Relaxed structures from a DFT study of an O vacancy near the interface of amorphous SiO2 on amorphous InGaZnO4

They can include metastable forms and reference structures, such as a clean host or a free molecule. Learned potentials proposed many of the starting structures, and made any amorphous part.

A periodic cell (Ga20In20O149Si35Zn20, charge +1, net moment 1 μB), relaxed in r2SCAN:
244
Lattice="11 0 0 0 11 0 0 0 26.3236" pbc="T T T"
Si 9.329 10.063 0.111
O 4.737 10.277 0.097
O 7.635 9.963 0.175
O 6.756 1.889 0.395
O 9.794 0.524 0.478
Zn 8.882 2.13 0.534
O 1.545 7.458 0.504
O 4.667 3.715 0.584
Zn 0.455 5.765 0.588
Ga 6.289 0.155 0.697
O 2.15 2.499 0.749
O 2.078 10.414 0.815
In 5.404 5.788 0.904
O 9.549 5.997 0.991
O 6.634 7.47 1.152
O 9.999 9.011 1.181
In 8.627 7.539 1.897
Ga 0.907 8.707 1.879
Zn 3.017 3.86 1.978
O 9.118 3.213 2.126
In 1.872 0.983 2.204
O 1.079 4.721 2.219
O 6.061 10.819 2.473
Zn 4.617 9.38 2.625
O 4.306 5.391 2.664
O 2.704 8.439 2.799
Ga 10.725 3.589 2.879
O 10.966 7.457 3.081
O 6.069 2.846 3.201
O 0.725 10.234 3.161
Zn 7.905 2.412 3.319
O 3.503 10.916 3.327
O 0.492 2.016 3.426
O 3.183 2.527 3.472
Zn 3.686 6.992 3.705
O 8.171 8.524 3.686
Ga 5.561 4.514 3.77
Zn 7.42 10.268 3.777
O 7.018 5.631 3.912
Zn 0.808 5.899 3.898
In 5.022 1.22 3.963
Ga 2.256 9.791 4.121
O 8.589 0.82 4.204
O 5.147 8.238 4.194
O 10.361 4.474 4.544
In 10.655 0.591 4.721
In 9.976 8.153 4.785
O 2.436 6.141 4.925
Zn 6.843 7.411 4.86
Ga 2.567 2.188 5.194
O 6.186 10.9 5.229
In 8.387 4.886 5.341
O 4.766 4.545 5.43
O 1.741 0.557 5.464
O 7.268 3.132 5.746
O 2.707 8.982 5.679
O 10.563 9.814 5.792
O 4.301 1.88 5.947
O 8.638 6.894 5.869
Zn 5.02 9.349 5.897
O 0.226 6.955 6.087
In 7.788 1.089 6.245
Ga 3.154 4.942 6.224
O 1.859 3.551 6.285
Zn 10.837 3.631 6.344
O 9.985 1.837 6.502
Ga 1.946 7.48 6.479
Ga 5.64 3.497 6.753
O 6.213 8.009 6.844
In 2.074 10.399 7.261
O 9.323 4.716 7.373
O 3.197 6.376 7.397
Ga 9.988 6.615 7.468
O 8.174 10.499 7.519
O 6.41 5.08 7.649
O 4.279 10.141 7.579
Ga 4.499 0.966 7.655
O 6.221 1.739 7.714
Zn 10.014 9.773 7.655
O 4.063 3.869 7.925
Ga 7.476 8.814 7.927
Zn 5.205 6.696 7.955
O 1.631 8.512 8.115
O 2.724 1.266 8.209
Zn 10.787 1.566 8.255
O 9.18 8.081 8.301
Ga 2.469 3.055 8.512
O 0.393 10.825 8.491
Ga 7.822 4.475 8.631
O 0.379 6.074 8.695
O 0.596 3.238 8.79
In 2.244 6.941 9.408
O 4.345 7.61 9.486
Ga 6.587 1.427 9.562
O 6.817 9.102 9.637
Ga 10.753 4.67 9.681
O 4.908 0.691 9.76
O 6.839 3.284 9.778
In 4.731 9.576 9.81
Zn 4.93 4.242 9.857
O 8.933 5.033 9.985
Zn 0.923 9.645 10.068
O 3.211 3.066 10.28
O 3.412 5.599 10.596
O 6.202 5.883 10.585
O 7.762 0.742 10.734
O 2.813 10.111 10.783
In 8.364 9.63 10.924
O 10.302 10.37 10.872
In 3.087 1.137 10.992
O 1.348 7.996 11.082
O 0.527 4.999 11.323
Ga 7.891 5.88 11.339
Ga 4.744 6.734 11.325
O 9.8 2.568 11.379
Zn 2.36 4.27 11.544
O 8.912 7.353 11.71
Ga 10.568 0.93 11.843
In 7.796 2.659 11.841
O 1.258 1.655 11.972
O 4.767 8.517 12.024
O 5.74 2.452 12.187
In 0.129 6.927 12.379
Zn 10.601 3.865 12.634
O 7.661 4.619 12.66
In 2.691 8.944 12.76
O 7.581 9.535 12.855
O 3.602 1.158 13.042
O 4.541 5.74 13.09
O 9.919 0.098 13.423
Si 5.129 1.575 13.444
O 2.171 6.894 13.407
O 2.415 4.197 13.475
Ga 5.755 9.226 13.527
O 5.919 0.165 13.643
Zn 8.521 7.964 13.606
O 10.228 5.529 13.657
O 10.419 8.437 13.701
O 1.373 10.22 13.749
Zn 7.899 0.212 13.855
In 5.976 4.306 13.905
Si 3.093 5.643 13.915
In 1.905 2.055 14.009
O 8.222 2.117 14.014
Si 10.842 9.936 14.149
O 10.852 2.708 14.15
O 6.645 7.786 14.404
O 4.075 9.223 14.502
O 5.141 2.602 14.666
Si 9.462 2.58 14.988
Si 9.757 5.486 15.207
O 8.657 6.689 15.425
O 9.079 4.06 15.54
O 3.412 5.662 15.497
O 6.354 5.348 15.568
Si 7.003 6.777 15.645
O 10.38 10.066 15.712
O 2.119 2.045 15.982
O 0.045 5.709 16.138
Si 4.048 9.695 16.077
O 9.713 1.581 16.228
O 5.387 10.581 16.26
O 7.895 10.788 16.426
O 2.743 10.537 16.489
Si 9.503 0.036 16.658
O 4.4 3.737 17.038
Si 3.597 5.118 17.019
Si 2.468 1.015 17.143
O 6.649 7.464 17.057
O 4.198 8.46 17.093
Si 6.508 0.185 17.232
O 6.303 1.784 17.368
O 2.099 4.946 17.636
Si 0.588 5.522 17.64
Si 4.964 2.533 17.933
Si 5.248 7.516 17.883
O 3.787 1.423 18.014
O 4.468 6.111 17.967
O 1.252 0.931 18.205
O 9.899 10.777 18.189
O 0.585 7.005 18.295
O 10.589 4.558 18.48
O 6.472 10.532 18.714
Si 10.911 0.719 19.052
O 10.068 2.081 19.285
O 5.717 8.087 19.333
O 5.374 3.108 19.398
O 2.618 8.115 19.618
Si 1.172 7.388 19.737
Si 10.345 3.591 19.753
Si 5.872 9.614 19.901
O 4.351 9.984 20.343
O 3.136 4.008 20.41
O 0.276 0.042 20.461
O 0.179 8.405 20.509
O 1.363 6.035 20.592
O 0.667 3.52 20.667
Si 4.717 3.861 20.652
O 9.122 4.137 20.693
O 5.266 5.376 20.86
Si 3.343 8.842 20.88
Si 1.794 4.568 21.084
O 6.742 9.769 21.248
Si 0.616 9.737 21.335
O 2.188 9.601 21.718
O 4.062 7.676 21.769
O 4.979 3.019 22.008
Si 5.022 6.412 22.078
Si 8.839 3.968 22.276
O 6.492 6.958 22.432
O 7.558 3.031 22.534
O 1.952 4.669 22.685
O 10.831 9.833 22.724
O 6.078 0.83 22.847
Si 6.753 10.361 22.776
O 8.914 8.037 22.851
Si 6.119 2.427 22.979
O 10.186 3.425 22.986
O 8.554 5.403 23.044
O 8.33 10.599 23.119
Si 7.867 6.881 23.229
O 4.39 5.557 23.336
Si 9.443 9.476 23.417
O 6.071 9.378 23.844
Si 2.938 5.044 23.891
O 5.778 2.867 24.509
Si 10.591 3.429 24.558
O 2.36 6.338 24.698
O 0.752 2.337 24.825
O 2.979 3.697 24.817
O 7.591 6.927 24.84
O 9.716 9.418 25.002
O 2.828 9.076 25.079
O 3.002 0.916 25.155
O 10.92 4.911 25.174
O 9.143 3.154 25.285
Si 2.255 2.365 25.446
In 8.718 5.253 25.611
In 6.187 8.438 25.627
Si 2.746 7.557 25.693
Si 3.141 10.459 25.907
Si 5.963 3.199 26.077
O 4.302 7.264 26.176
O 6.885 4.544 26.296

A periodic cell (Ga20In20O149Si35Zn20, charge +2), relaxed in r2SCAN:
244
Lattice="11 0 0 0 11 0 0 0 26.3236" pbc="T T T"
O 6.881 4.558 0.019
Si 9.314 10.089 0.09
O 7.618 9.994 0.195
O 4.688 10.299 0.153
O 9.796 0.548 0.442
O 6.727 1.915 0.423
Zn 8.879 2.142 0.463
Zn 0.468 5.8 0.519
O 1.555 7.486 0.521
O 4.639 3.763 0.582
Ga 6.256 0.176 0.707
O 2.113 2.527 0.737
In 5.397 5.819 0.917
O 2.023 10.414 0.851
O 9.571 6.048 0.963
O 6.647 7.482 1.14
O 10.008 9.058 1.165
In 8.64 7.574 1.876
Ga 0.897 8.768 1.857
O 9.152 3.297 1.998
Zn 3.028 3.893 1.956
In 1.853 1.033 2.2
O 1.115 4.793 2.174
O 6.023 10.877 2.494
Zn 4.593 9.44 2.649
O 4.325 5.454 2.7
Ga 10.726 3.688 2.811
O 2.679 8.482 2.837
O 10.937 7.546 3.085
Zn 7.869 2.611 3.167
O 6.024 2.935 3.204
O 0.664 10.263 3.241
O 0.477 2.103 3.395
O 3.156 2.542 3.429
O 3.465 10.964 3.358
O 8.138 8.629 3.601
Zn 3.674 7.034 3.737
Zn 7.475 10.407 3.743
Ga 5.599 4.608 3.821
Zn 0.824 5.992 3.823
O 7.056 5.722 3.946
In 5.007 1.284 3.968
O 8.529 1.049 4.101
Ga 2.232 9.834 4.139
O 5.124 8.309 4.237
O 10.334 4.631 4.419
In 10.574 0.722 4.672
In 9.94 8.349 4.734
Zn 6.866 7.532 4.813
O 2.383 6.224 4.971
Ga 2.484 2.192 5.135
O 6.259 10.992 5.242
In 8.43 5.042 5.447
O 1.584 0.598 5.516
O 4.778 4.622 5.462
O 7.272 3.324 5.711
O 2.714 9.109 5.73
O 9.793 10.124 5.749
O 4.154 1.765 5.896
O 8.634 7.076 5.851
Zn 5.06 9.472 5.904
O 1.79 3.61 6.111
O 0.222 7.415 6.141
In 7.799 1.278 6.163
Zn 10.863 3.826 6.219
Ga 3.126 4.947 6.245
O 9.936 2.01 6.441
Ga 1.991 7.583 6.498
Ga 5.709 3.671 6.819
O 6.239 8.158 6.884
O 9.647 4.959 7.267
In 2.143 10.521 7.316
O 3.173 6.447 7.4
Ga 10.005 6.826 7.438
O 6.198 1.949 7.613
O 4.339 10.231 7.613
Ga 4.545 1.073 7.653
O 6.4 5.203 7.736
Zn 9.905 10.044 7.67
O 3.94 3.907 7.77
Zn 5.164 6.784 7.885
O 7.916 10.916 7.908
Ga 7.439 8.958 8.014
Zn 10.88 1.768 8.102
O 1.73 8.666 8.236
O 9.17 8.33 8.27
O 2.782 1.315 8.36
O 0.367 10.99 8.413
Ga 2.531 3.134 8.608
O 0.686 3.366 8.807
O 0.346 6.334 8.764
Ga 7.002 1.024 9.269
Ga 7.189 4.761 9.293
In 2.287 6.992 9.442
Ga 10.669 4.815 9.52
O 4.438 7.596 9.497
O 5.145 0.766 9.693
O 6.835 9.117 9.74
In 4.766 9.601 9.83
O 6.914 3.018 9.878
O 8.872 5.057 10.007
Zn 0.891 9.532 9.955
O 3.198 2.987 10.4
Zn 5.087 2.789 10.453
O 6.436 5.907 10.643
O 3.3 5.673 10.662
O 2.871 10.045 10.72
O 10.329 10.262 10.812
O 7.811 0.584 10.853
In 2.81 1.025 10.976
In 8.411 9.495 11.079
O 0.447 4.98 11.244
O 1.38 8.013 11.16
O 9.771 2.472 11.338
Ga 4.79 6.601 11.252
Zn 2.304 4.331 11.541
Ga 8.073 5.835 11.584
Ga 10.483 0.822 11.806
O 8.993 7.37 11.814
In 7.809 2.48 11.89
O 1.141 1.609 11.997
O 4.783 8.39 12.037
O 5.712 2.41 12.254
In 0.203 6.865 12.423
Zn 10.602 3.779 12.54
O 7.665 4.469 12.716
In 2.718 8.847 12.778
O 3.534 1.135 12.983
O 7.605 9.44 13.012
O 4.584 5.586 13.065
O 2.215 6.806 13.434
O 9.899 10.985 13.393
Si 5.052 1.462 13.464
O 2.396 4.127 13.466
Ga 5.754 9.082 13.541
O 5.861 0.066 13.569
O 10.195 5.459 13.618
O 1.406 10.193 13.717
Zn 8.6 7.931 13.774
O 10.508 8.36 13.783
Si 3.139 5.545 13.908
Zn 7.836 0.112 14.027
In 1.86 2.016 14.024
In 5.983 4.195 13.999
O 8.192 2.015 14.053
O 10.815 2.67 14.113
Si 10.885 9.893 14.15
O 6.614 7.615 14.406
O 4.084 9.135 14.516
O 5.111 2.472 14.695
Si 9.451 2.53 14.984
Si 9.772 5.414 15.187
O 8.672 6.623 15.434
O 9.065 4.007 15.529
O 3.484 5.567 15.482
O 6.408 5.215 15.655
Si 7.008 6.669 15.678
O 10.424 10.059 15.713
O 2.103 1.981 15.988
O 0.073 5.637 16.092
Si 4.066 9.636 16.085
O 9.737 1.554 16.231
O 5.408 10.534 16.226
O 7.907 10.769 16.364
O 2.758 10.478 16.477
Si 9.523 0.01 16.654
Si 3.618 5.061 17.026
Si 2.463 0.947 17.147
O 4.402 3.67 17.058
O 6.672 7.395 17.072
O 4.238 8.421 17.117
Si 6.517 0.135 17.218
O 6.302 1.728 17.388
O 2.111 4.922 17.617
Si 0.596 5.488 17.612
Si 5.274 7.46 17.905
O 3.782 1.355 18.017
Si 4.957 2.469 17.961
O 4.487 6.058 17.969
O 1.243 0.843 18.199
O 0.574 6.979 18.248
O 9.866 10.748 18.192
O 10.592 4.529 18.448
O 6.504 10.45 18.68
Si 10.894 0.685 19.051
O 10.074 2.062 19.253
O 5.349 3.047 19.427
O 5.744 8.031 19.353
O 2.599 8.092 19.573
Si 10.34 3.572 19.729
Si 1.15 7.372 19.696
Si 5.877 9.573 19.892
O 4.345 9.948 20.284
O 3.123 4.007 20.418
O 0.234 0.027 20.472
O 0.162 8.393 20.468
O 1.335 6.022 20.555
O 0.655 3.509 20.654
Si 4.7 3.836 20.667
O 9.104 4.115 20.651
Si 3.327 8.819 20.833
O 5.271 5.345 20.861
Si 1.771 4.567 21.076
Si 0.601 9.711 21.319
O 6.715 9.777 21.25
O 4.036 7.653 21.728
O 2.179 9.585 21.675
O 4.944 3.009 22.035
Si 5.003 6.4 22.059
Si 8.816 3.969 22.236
O 6.459 6.973 22.427
O 7.535 3.035 22.509
O 1.918 4.697 22.679
O 10.835 9.786 22.722
O 8.884 8.037 22.834
Si 6.749 10.373 22.776
O 6.072 0.838 22.877
O 10.171 3.436 22.944
Si 6.107 2.437 22.99
O 8.531 5.407 22.993
O 8.333 10.606 23.088
Si 7.844 6.874 23.203
O 4.364 5.561 23.326
Si 9.428 9.468 23.396
Si 2.916 5.049 23.884
O 6.074 9.396 23.858
O 5.784 2.897 24.523
Si 10.562 3.447 24.515
O 2.354 6.332 24.728
O 0.714 2.35 24.808
O 2.956 3.692 24.797
O 7.575 6.911 24.819
O 9.67 9.415 24.989
O 10.894 4.924 25.145
O 2.806 9.091 25.098
O 2.951 0.915 25.18
O 9.101 3.181 25.225
Si 2.214 2.375 25.435
In 8.703 5.265 25.616
In 6.205 8.438 25.619
Si 2.747 7.568 25.701
Si 3.102 10.466 25.936
Si 5.946 3.228 26.092
O 4.306 7.289 26.178

A periodic cell (Ga20In20O149Si35Zn20), relaxed in r2SCAN:
244
Lattice="11 0 0 0 11 0 0 0 26.3236" pbc="T T T"
O 6.869 4.572 0.014
Si 9.303 10.114 0.094
O 4.724 10.326 0.078
O 7.61 10.005 0.185
O 9.754 0.589 0.404
O 6.704 1.927 0.427
Zn 0.478 5.815 0.546
O 1.556 7.514 0.541
Zn 8.843 2.185 0.613
O 4.623 3.8 0.576
Ga 6.255 0.189 0.723
O 2.151 2.541 0.734
O 2.074 10.454 0.849
In 5.409 5.83 0.961
O 9.582 6.073 0.977
O 6.678 7.479 1.144
O 10.003 9.089 1.169
In 8.668 7.59 1.92
Ga 0.908 8.785 1.909
Zn 3.011 3.923 1.988
O 9.062 3.356 2.12
In 1.891 1.059 2.216
O 1.102 4.811 2.176
O 6.017 10.834 2.491
O 4.322 5.462 2.722
Zn 4.596 9.434 2.733
Ga 10.703 3.71 2.832
O 2.695 8.517 2.863
O 10.925 7.566 3.109
O 5.968 2.931 3.154
O 0.688 10.284 3.213
O 0.422 2.086 3.283
O 3.13 2.57 3.443
Zn 7.848 2.67 3.414
O 3.494 10.988 3.373
O 8.13 8.598 3.64
Ga 5.585 4.588 3.845
Zn 3.667 7.048 3.761
Zn 7.462 10.37 3.762
Zn 0.814 6.009 3.881
In 5.053 1.267 4.008
O 7.047 5.705 3.951
O 8.521 0.973 4.081
Ga 2.231 9.901 4.181
O 5.128 8.285 4.295
O 10.395 4.638 4.456
In 10.588 0.743 4.652
In 9.927 8.351 4.794
Zn 6.858 7.487 4.896
O 2.41 6.225 4.96
Ga 2.558 2.231 5.177
O 6.264 10.934 5.268
O 1.649 0.626 5.439
In 8.453 5.026 5.438
O 7.313 3.245 5.524
O 4.812 4.643 5.518
O 2.615 9.131 5.761
O 9.888 10.128 5.791
O 4.228 1.828 5.907
O 8.619 7.059 5.87
Zn 5.06 9.37 5.982
O 0.193 7.326 6.138
In 7.868 1.225 6.193
O 1.916 3.619 6.223
O 9.983 2.033 6.271
Zn 10.951 3.774 6.281
Ga 3.169 5.036 6.287
Ga 1.926 7.627 6.549
Ga 5.769 3.634 6.814
O 6.271 8.035 6.972
O 9.654 4.947 7.229
In 2.03 10.649 7.339
O 2.917 6.401 7.475
Ga 10.002 6.822 7.499
O 6.235 1.908 7.558
O 4.277 10.2 7.554
Ga 4.601 1.018 7.658
O 6.812 4.904 7.747
Zn 9.965 10.119 7.754
O 7.898 10.872 7.928
O 4.138 3.984 7.956
Ga 7.48 8.98 7.978
O 2.871 1.359 8.329
Zn 10.261 1.989 8.326
O 9.217 8.374 8.257
O 1.653 8.776 8.264
O 0.284 0.293 8.384
Zn 5.807 6.551 8.396
Ga 2.561 3.154 8.58
Ga 8.249 3.782 8.584
O 0.739 3.443 8.765
O 0.292 6.414 8.861
Ga 6.968 1.071 9.331
In 2.292 7.026 9.434
O 4.444 7.534 9.45
O 5.157 0.611 9.639
Ga 10.819 4.829 9.616
O 6.847 8.93 9.709
In 4.77 9.527 9.734
O 6.918 2.968 9.83
Zn 5.182 3.93 9.935
O 8.974 4.944 9.886
Zn 0.996 9.625 10.005
O 3.383 3.093 10.346
O 6.148 5.745 10.489
O 3.252 5.701 10.713
O 2.916 10.107 10.722
O 10.361 10.254 10.75
O 7.812 0.505 10.876
In 3.208 1.121 10.924
In 8.456 9.407 10.971
Ga 7.904 5.724 11.203
O 1.419 8.038 11.178
O 9.787 2.454 11.35
O 0.52 4.957 11.331
Ga 4.717 6.632 11.34
Zn 2.359 4.239 11.555
Ga 10.604 0.836 11.706
O 8.868 7.234 11.657
In 7.763 2.49 11.784
O 1.307 1.561 11.867
O 4.774 8.406 12.045
O 5.717 2.431 12.278
In 0.241 6.839 12.402
Zn 10.51 3.799 12.553
O 7.667 4.504 12.565
In 2.729 8.903 12.757
O 7.615 9.371 12.897
O 3.608 1.059 13.025
O 4.581 5.617 13.098
O 9.954 0.005 13.302
Si 5.121 1.469 13.487
O 2.437 4.113 13.489
O 2.216 6.82 13.455
Ga 5.78 9.113 13.523
O 5.937 0.061 13.584
O 10.224 5.461 13.634
Zn 8.528 7.77 13.592
O 10.42 8.35 13.64
Zn 7.93 0.127 13.673
O 1.383 10.146 13.76
In 1.885 1.96 13.932
In 6.01 4.146 13.881
Si 3.13 5.551 13.924
O 8.22 2.012 13.992
O 10.851 2.639 14.081
Si 10.836 9.854 14.085
O 6.609 7.653 14.422
O 4.098 9.172 14.509
O 5.151 2.458 14.738
Si 9.475 2.484 14.934
Si 9.761 5.387 15.18
O 8.656 6.586 15.409
O 9.086 3.959 15.502
O 3.439 5.601 15.511
O 6.386 5.196 15.551
Si 6.995 6.643 15.64
O 10.318 9.982 15.635
O 2.131 1.949 15.913
O 0.041 5.615 16.122
Si 4.071 9.65 16.076
O 9.748 1.499 16.182
O 5.382 10.578 16.257
O 2.747 10.453 16.509
O 7.892 10.738 16.479
Si 9.5 10.963 16.621
Si 3.592 5.074 17.035
Si 2.476 0.957 17.104
O 4.394 3.696 17.07
O 6.669 7.309 17.074
O 4.262 8.418 17.092
Si 6.506 0.159 17.241
O 6.316 1.757 17.412
O 2.09 4.911 17.647
Si 0.572 5.463 17.629
Si 4.956 2.484 17.947
Si 5.274 7.448 17.891
O 3.787 1.368 17.989
O 4.447 6.07 17.996
O 9.951 10.711 18.144
O 1.268 0.922 18.179
O 0.532 6.958 18.264
O 10.584 4.502 18.485
O 6.442 10.496 18.72
Si 10.928 0.677 19.012
O 10.072 2.028 19.271
O 5.737 8.041 19.338
O 5.322 3.045 19.433
O 2.561 8.069 19.584
Si 1.11 7.355 19.705
Si 10.334 3.535 19.757
Si 5.838 9.577 19.896
O 4.302 9.926 20.3
O 0.29 0.007 20.429
O 3.107 4.023 20.447
O 0.125 8.379 20.479
O 1.285 6.008 20.57
O 0.645 3.485 20.695
Si 4.685 3.828 20.676
O 9.097 4.069 20.681
Si 3.298 8.787 20.843
O 5.28 5.328 20.875
Si 1.748 4.566 21.102
Si 0.585 9.701 21.312
O 6.674 9.773 21.259
O 4.025 7.624 21.723
O 2.151 9.534 21.704
O 4.926 2.994 22.041
Si 5.006 6.387 22.067
Si 8.801 3.953 22.268
O 6.458 6.966 22.428
O 7.511 3.028 22.538
O 1.9 4.729 22.699
O 10.799 9.82 22.699
O 8.88 8.04 22.841
Si 6.72 10.362 22.785
O 6.043 0.829 22.901
Si 6.081 2.429 23.013
O 10.136 3.414 23.001
O 8.525 5.408 22.986
O 8.304 10.606 23.084
Si 7.841 6.874 23.214
O 4.361 5.558 23.333
Si 9.409 9.479 23.4
Si 2.909 5.066 23.902
O 6.067 9.363 23.854
O 5.757 2.902 24.535
Si 10.549 3.446 24.572
O 0.716 2.361 24.83
O 2.955 3.699 24.788
O 2.365 6.351 24.751
O 7.575 6.913 24.825
O 9.668 9.438 24.988
O 2.957 0.93 25.148
O 2.813 9.102 25.1
O 10.894 4.939 25.157
O 9.112 3.188 25.323
Si 2.224 2.384 25.441
In 6.2 8.456 25.649
In 8.699 5.278 25.657
Si 2.754 7.59 25.729
Si 3.125 10.49 25.923
Si 5.929 3.243 26.107
O 4.309 7.305 26.21

A periodic cell (Ga20In20O149Si35Zn20, charge +1, net moment 1 μB), relaxed in r2SCAN:
244
Lattice="11 0 0 0 11 0 0 0 26.3236" pbc="T T T"
O 6.853 4.565 0.005
Si 9.293 10.093 0.1
O 4.686 10.306 0.121
O 7.598 9.996 0.176
O 6.708 1.912 0.409
O 9.762 0.555 0.456
Zn 8.839 2.152 0.528
O 1.517 7.489 0.513
O 4.618 3.756 0.578
Zn 0.439 5.796 0.553
Ga 6.241 0.177 0.713
O 2.095 2.533 0.746
O 2.024 10.437 0.847
In 5.367 5.822 0.913
O 9.541 6.04 0.99
O 6.621 7.487 1.139
O 9.969 9.05 1.177
In 8.607 7.563 1.91
Ga 0.861 8.751 1.878
Zn 2.99 3.89 1.973
O 9.077 3.291 2.076
In 1.84 1.032 2.219
O 1.061 4.777 2.198
O 6.016 10.849 2.492
O 4.263 5.442 2.67
Zn 4.585 9.419 2.659
Ga 10.684 3.66 2.836
O 2.655 8.468 2.814
O 10.905 7.529 3.106
O 5.982 2.901 3.173
O 0.655 10.258 3.225
Zn 7.834 2.558 3.289
O 0.428 2.074 3.395
O 3.123 2.526 3.438
O 3.46 10.943 3.364
Zn 3.642 7.022 3.732
O 8.11 8.574 3.663
Ga 5.535 4.576 3.773
Zn 7.443 10.356 3.758
O 6.985 5.716 3.89
Zn 0.79 5.97 3.86
In 4.987 1.26 3.995
O 8.528 0.966 4.141
Ga 2.216 9.81 4.124
O 5.088 8.284 4.244
O 10.304 4.594 4.468
In 10.577 0.674 4.701
In 9.916 8.281 4.794
Zn 6.815 7.489 4.862
O 2.37 6.214 4.957
Ga 2.479 2.209 5.165
O 6.225 10.942 5.248
In 8.357 4.982 5.33
O 4.741 4.598 5.42
O 1.594 0.606 5.52
O 7.256 3.23 5.647
O 2.616 9.072 5.717
O 9.872 10.055 5.803
O 4.158 1.798 5.929
O 8.617 6.965 5.889
Zn 5.036 9.41 5.919
O 1.739 3.63 6.092
O 0.183 7.217 6.14
In 7.782 1.185 6.202
Zn 10.794 3.724 6.227
Ga 3.096 4.952 6.239
O 9.927 1.949 6.508
Ga 1.941 7.548 6.511
Ga 5.637 3.588 6.761
O 6.232 8.087 6.895
O 9.371 4.783 7.348
In 2.128 10.506 7.308
O 3.169 6.446 7.397
Ga 9.947 6.747 7.472
O 6.177 1.901 7.597
O 4.28 10.183 7.568
Ga 4.551 1.008 7.695
O 3.941 3.951 7.737
O 6.469 5.071 7.679
Zn 9.906 10.027 7.74
O 7.898 10.851 7.943
Zn 5.241 6.638 7.959
Ga 7.432 8.91 8.023
Zn 10.912 1.768 8.184
O 1.68 8.632 8.219
O 9.171 8.28 8.271
O 2.816 1.323 8.43
O 0.394 10.982 8.426
Ga 7.898 4.386 8.604
Ga 2.628 3.155 8.686
O 0.338 6.227 8.708
O 0.767 3.355 8.865
Ga 6.97 1.054 9.31
In 2.281 6.984 9.418
O 4.449 7.535 9.498
O 5.158 0.618 9.671
O 7.167 2.999 9.698
Ga 10.795 4.77 9.654
O 6.866 8.97 9.768
O 8.959 5.064 9.949
In 4.806 9.52 9.852
Zn 0.987 9.597 9.984
O 3.486 3.11 10.391
Zn 5.38 3.744 10.52
O 6.178 5.599 10.713
O 3.228 5.721 10.741
O 2.912 10.074 10.75
O 10.373 10.272 10.789
O 7.834 0.55 10.858
In 3.167 1.098 10.882
In 8.464 9.463 11.038
O 1.393 8.022 11.144
O 9.885 2.493 11.302
O 0.523 4.978 11.332
Ga 4.739 6.626 11.311
Ga 7.929 5.779 11.366
Zn 2.369 4.248 11.575
Ga 10.645 0.848 11.735
O 8.884 7.29 11.746
In 7.896 2.475 11.796
O 1.334 1.598 11.866
O 4.818 8.418 12.036
O 5.784 2.494 12.107
In 0.258 6.87 12.432
Zn 10.562 3.826 12.589
O 7.788 4.464 12.65
In 2.744 8.903 12.748
O 3.649 1.175 12.955
O 7.653 9.431 12.98
O 4.603 5.617 13.113
O 9.981 0.047 13.329
Si 5.173 1.552 13.363
O 5.958 0.136 13.485
O 2.433 4.142 13.502
O 2.247 6.846 13.452
Ga 5.805 9.145 13.526
O 10.257 5.497 13.656
Zn 8.586 7.85 13.682
O 10.482 8.396 13.678
O 1.429 10.205 13.742
Zn 7.936 0.15 13.84
In 1.925 1.979 13.94
In 6.11 4.263 13.944
Si 3.153 5.569 13.936
O 8.262 2.038 14.003
O 10.883 2.66 14.093
Si 10.888 9.908 14.104
O 6.633 7.677 14.444
O 4.127 9.209 14.486
O 5.252 2.539 14.609
Si 9.51 2.524 14.956
Si 9.801 5.428 15.206
O 8.7 6.636 15.439
O 9.115 4 15.511
O 3.463 5.626 15.518
O 6.434 5.257 15.64
Si 7.039 6.71 15.691
O 10.38 10.037 15.656
O 2.176 1.97 15.914
O 0.09 5.646 16.13
Si 4.102 9.672 16.064
O 9.775 1.544 16.205
O 5.424 10.594 16.214
O 7.922 10.779 16.428
O 2.781 10.475 16.499
Si 9.535 0.003 16.634
O 4.422 3.704 17.043
Si 3.626 5.091 17.039
Si 2.499 0.971 17.11
O 6.715 7.393 17.11
O 4.291 8.439 17.076
Si 6.53 0.174 17.223
O 6.329 1.771 17.392
Si 0.612 5.49 17.643
O 2.127 4.928 17.657
Si 4.977 2.504 17.947
Si 5.296 7.481 17.904
O 3.807 1.386 17.996
O 4.495 6.087 17.985
O 1.273 0.922 18.163
O 9.944 10.738 18.16
O 0.575 6.984 18.273
O 10.605 4.529 18.475
O 6.463 10.498 18.694
Si 10.94 0.699 19.02
O 10.087 2.053 19.257
O 5.351 3.08 19.42
O 5.734 8.065 19.357
O 2.595 8.101 19.598
Si 10.344 3.561 19.745
Si 1.147 7.379 19.72
Si 5.86 9.604 19.899
O 4.33 9.963 20.317
O 0.304 0.033 20.435
O 3.117 4.021 20.416
O 0.155 8.4 20.488
O 1.324 6.027 20.577
O 0.653 3.504 20.679
Si 4.695 3.85 20.666
O 9.102 4.096 20.663
O 5.267 5.356 20.876
Si 3.322 8.824 20.861
Si 1.768 4.57 21.088
Si 0.603 9.726 21.321
O 6.712 9.797 21.251
O 4.035 7.656 21.748
O 2.171 9.574 21.712
O 4.932 3.011 22.026
Si 5.004 6.406 22.078
Si 8.806 3.972 22.25
O 6.461 6.98 22.434
O 7.516 3.047 22.52
O 1.921 4.697 22.686
O 10.806 9.839 22.702
O 8.885 8.054 22.844
Si 6.73 10.38 22.782
O 6.052 0.845 22.879
Si 6.088 2.443 22.994
O 10.147 3.431 22.974
O 8.531 5.42 22.984
O 8.309 10.618 23.109
Si 7.847 6.887 23.212
O 4.363 5.566 23.342
Si 9.419 9.491 23.405
O 6.053 9.39 23.847
Si 2.907 5.062 23.896
O 5.757 2.903 24.519
Si 10.544 3.448 24.546
O 2.335 6.354 24.713
O 0.704 2.358 24.818
O 2.939 3.709 24.812
O 7.574 6.922 24.825
O 9.682 9.44 24.994
O 2.78 9.105 25.097
O 2.945 0.932 25.173
O 10.877 4.932 25.159
O 9.094 3.179 25.273
Si 2.204 2.386 25.447
In 8.684 5.269 25.637
In 6.177 8.45 25.624
Si 2.718 7.582 25.702
Si 3.092 10.482 25.933
Si 5.924 3.228 26.092
O 4.276 7.297 26.176
